Relaxed surfaces of Zr2BS (R-3m)

Miller indices refer to the conventional cell with roughly a = 3.5 Å, c = 17.9 Å. A slab's termination, or an adsorbate's site, needn't be the most stable one. Unless it was free, the lattice is the bulk crystal's, which may come from another functional.

A (10-14) slab (6 B, 6 S and 12 Zr atoms), relaxed in r2SCAN:
24
Lattice="3.5376 0 0 0 7.3272 0 0 0 27.9758" pbc="T T F"
S 1.769 1.886 7.436
Zr 0 3.941 7.723
B 1.769 5.523 7.678
Zr 0 7.231 7.84
Zr 1.769 5.704 10.096
B 0 0.007 10.164
Zr 1.769 1.633 10.249
S 0 3.658 10.201
Zr 0 0.08 12.563
B 1.769 1.719 12.71
S 1.769 5.385 12.733
Zr 0 3.352 12.866
Zr 1.769 1.772 15.109
S 0 7.066 15.243
B 0 3.405 15.266
Zr 1.769 5.044 15.413
Zr 0 3.491 17.727
S 1.769 1.466 17.775
B 1.769 5.117 17.812
Zr 0 6.747 17.88
Zr 1.769 5.221 20.136
Zr 1.769 1.183 20.253
B 0 6.928 20.298
S 0 3.238 20.54

A (0001) slab (6 B, 6 S and 12 Zr atoms), relaxed in r2SCAN:
24
Lattice="3.5376 0 0 0 6.1273 0 0 0 33.2488" pbc="T T F"
S 0 0.096 7.62
Zr 1.769 5.198 9.209
Zr 0 1.955 9.3
B 0 4.094 10.516
B 1.769 1.018 10.552
Zr 1.769 3.082 11.804
Zr 0 6.111 11.861
S 0 2.051 13.58
S 1.769 5.1 13.592
Zr 1.769 1.021 15.332
Zr 0 4.083 15.333
B 0 0 16.624
B 1.769 3.064 16.624
Zr 0 2.044 17.916
Zr 1.769 5.107 17.917
S 1.769 1.027 19.657
S 0 4.076 19.669
Zr 0 0.016 21.387
Zr 1.769 3.045 21.444
B 0 2.033 22.733
B 1.769 5.109 22.697
Zr 0 4.172 23.949
Zr 1.769 0.93 24.04
S 0 6.032 25.629

A (10-17) slab (14 B, 14 S and 28 Zr atoms), relaxed in r2SCAN:
56
Lattice="7.0752 0 0 -1.7688 9.3864 0 0 0 28.8981" pbc="T T F"
S 0.002 5.557 7.403
Zr 1.701 3.921 8.292
Zr 5.378 3.92 8.293
B 0.002 2.304 8.645
B 3.537 2.293 8.58
Zr 1.777 0.78 9.08
Zr 5.301 0.786 9.091
S 1.787 8.194 9.348
S 5.29 8.197 9.337
Zr 0 6.324 10.049
Zr 3.539 6.375 10.164
B 1.762 4.717 10.482
B 5.314 4.719 10.483
Zr 3.538 3.155 10.845
Zr 0.001 3.135 10.908
S 1.777 1.202 11.536
S 5.299 1.207 11.542
Zr 1.757 8.654 12.107
Zr 5.318 8.658 12.104
B -0.001 7.058 12.418
B 3.539 7.064 12.418
Zr 1.761 5.455 12.762
Zr 5.314 5.454 12.765
S 0 3.549 13.498
S 3.538 3.54 13.475
Zr 1.77 1.623 14.172
Zr 5.305 1.625 14.181
B 7.074 0.001 14.446
B 1.77 9.385 14.452
Zr -0.001 7.763 14.726
Zr 3.539 7.762 14.718
S 1.769 5.837 15.4
S 5.306 5.846 15.424
Zr 0.008 3.932 16.136
Zr 3.53 3.933 16.133
B 1.77 2.328 16.481
B 5.305 2.322 16.481
Zr 0.011 0.732 16.791
Zr 3.526 0.728 16.794
S -0.009 8.184 17.362
S 3.545 8.179 17.356
Zr 1.767 6.251 17.99
Zr 5.306 6.231 18.053
B 0.006 4.67 18.416
B 3.53 4.667 18.415
Zr 5.305 3.011 18.734
Zr 1.768 3.062 18.849
S -0.018 1.192 19.55
S 3.554 1.189 19.561
Zr -0.008 8.607 19.818
Zr 3.543 8.6 19.807
B 1.767 7.082 20.253
B 5.307 7.093 20.318
Zr 0.068 5.466 20.606
Zr 3.466 5.466 20.605
S 1.767 3.83 21.495
